Relaxed surfaces of HfN3YTh (P3m1)

Miller indices refer to the conventional cell with roughly a = 3.4 Å, c = 8.5 Å. A slab's termination, or an adsorbate's site, needn't be the most stable one. Unless it was free, the lattice is the bulk crystal's, which may come from another functional.

A (01-12) slab (5 Hf, 15 N, 5 Th and 5 Y atoms), relaxed in r2SCAN with the first 6 atoms held:
30
Lattice="3.3742 0 0 0 10.4496 0 0 0 25.6029" pbc="T T F"
N 0 0.144 12.655
Hf 1.687 1.604 12.845
Th 1.687 8.575 12.842
N 0 3.203 12.941
Y 1.687 4.999 12.904
N 0 6.676 12.948
N 0 7.353 7.894
N 0 3.419 8.035
Th 1.687 5.285 8.003
Y 1.687 1.675 8.08
Hf 1.687 8.774 8.199
N 0 10.398 8.17
N 1.687 8.942 10.276
Hf 0 -0.001 10.451
N 1.687 1.565 10.46
Y 0 3.365 10.467
N 1.687 5.025 10.453
Th 0 6.917 10.454
N 1.687 1.771 15.095
Hf 0 3.165 15.218
Y 0 6.683 15.293
Th 0 10.198 15.275
N 1.687 4.832 15.359
N 1.687 8.311 15.466
Hf 1.687 4.875 17.432
N 0 3.368 17.493
Th 1.687 1.379 17.667
N 0 6.371 17.659
Y 1.687 8.263 17.773
N 0 9.986 17.843

A (01-11) slab (5 Hf, 15 N, 5 Th and 5 Y atoms), relaxed in r2SCAN with the first 11 atoms held:
30
Lattice="3.3742 0 0 -1.6871 9.1421 0 0 0 29.1094" pbc="T T F"
Y 1.687 4.157 12.106
N 0 5.762 12.592
Th 1.687 7.622 12.993
N 1.687 0.476 13.348
Hf 0 1.834 13.918
N 1.687 3.35 14.434
Y 0 5.091 14.875
N 1.687 6.696 15.361
Th 0 8.556 15.762
N 0 1.41 16.116
Hf 1.687 2.768 16.686
N -0.001 7.95 8.232
Hf 1.686 9.119 8.597
N 1.686 1.56 9.04
Y -0.001 3.141 9.362
N 1.686 4.798 9.786
Th -0.001 6.557 10.012
N 1.686 8.615 10.612
Hf 1.687 0.919 11.209
N 0 2.426 11.633
N 0 4.274 17.214
Y 1.687 6.082 17.626
N 0 7.621 18.22
Th 0.001 0.385 18.566
N 1.688 2.359 18.869
Hf -0.002 3.77 19.309
N 1.689 5.2 19.848
Y 0.001 6.918 20.422
N 1.688 8.586 21.01
Th 1.689 1.099 21.364

A (01-13) slab (10 Hf, 30 N, 10 Th and 10 Y atoms), relaxed in r2SCAN with the first 24 atoms held:
60
Lattice="6.7483 0 0 -1.6871 12.3242 0 0 0 25.8895" pbc="T T F"
N 1.687 1.561 11.017
N 5.061 1.561 11.017
Hf 1.687 12.299 11.237
Hf 5.061 12.299 11.237
N 0 10.83 11.338
N 3.374 10.83 11.338
Th 1.687 8.887 11.918
Th 5.061 8.887 11.918
N 0 7.046 12.396
N 3.374 7.046 12.396
Y 1.687 5.393 12.682
Y 5.061 5.393 12.682
N 0 3.639 13.071
N 3.374 3.639 13.071
Hf 1.687 2.053 13.291
Hf 5.061 2.053 13.291
N 0 0.584 13.392
N 3.374 0.584 13.392
Th 0 10.966 13.972
Th 3.374 10.966 13.972
N 1.687 9.124 14.449
N 5.061 9.124 14.449
Y 0 7.472 14.736
Y 3.374 7.472 14.736
Th 1.689 4.169 7.755
N 0.171 2.713 8.332
N 3.205 2.713 8.331
Y 5.063 1.27 8.591
Y 1.687 1.009 8.683
N 1.742 11.821 9.037
N 5.005 11.827 9.035
N 1.692 8.812 9.349
N 5.061 8.803 9.328
Hf 3.372 10.297 9.338
Hf 0.007 10.182 9.356
Th -0.038 6.85 9.809
Th 3.4 6.895 9.781
N 1.684 4.917 10.05
N 5.065 5.072 10.371
Y -0.025 3.339 10.609
Y 3.403 3.347 10.605
N 5.063 5.729 15.116
N 1.688 5.677 15.152
Hf 0.037 4.036 15.311
Hf 3.338 4.031 15.311
N 1.688 2.612 15.424
N 5.06 2.668 15.62
Th 0.001 0.678 16.069
Th 3.376 0.656 16.087
N 0.005 11.18 16.497
N 3.367 11.184 16.475
Y 1.687 9.501 16.788
Y 5.06 9.576 16.764
Hf 5.062 6.286 17.113
N 0.028 7.652 17.079
N 3.347 7.651 17.079
Hf 1.688 6.056 17.178
N -0.109 4.704 17.454
N 3.484 4.703 17.454
Th 5.062 3.256 18.109
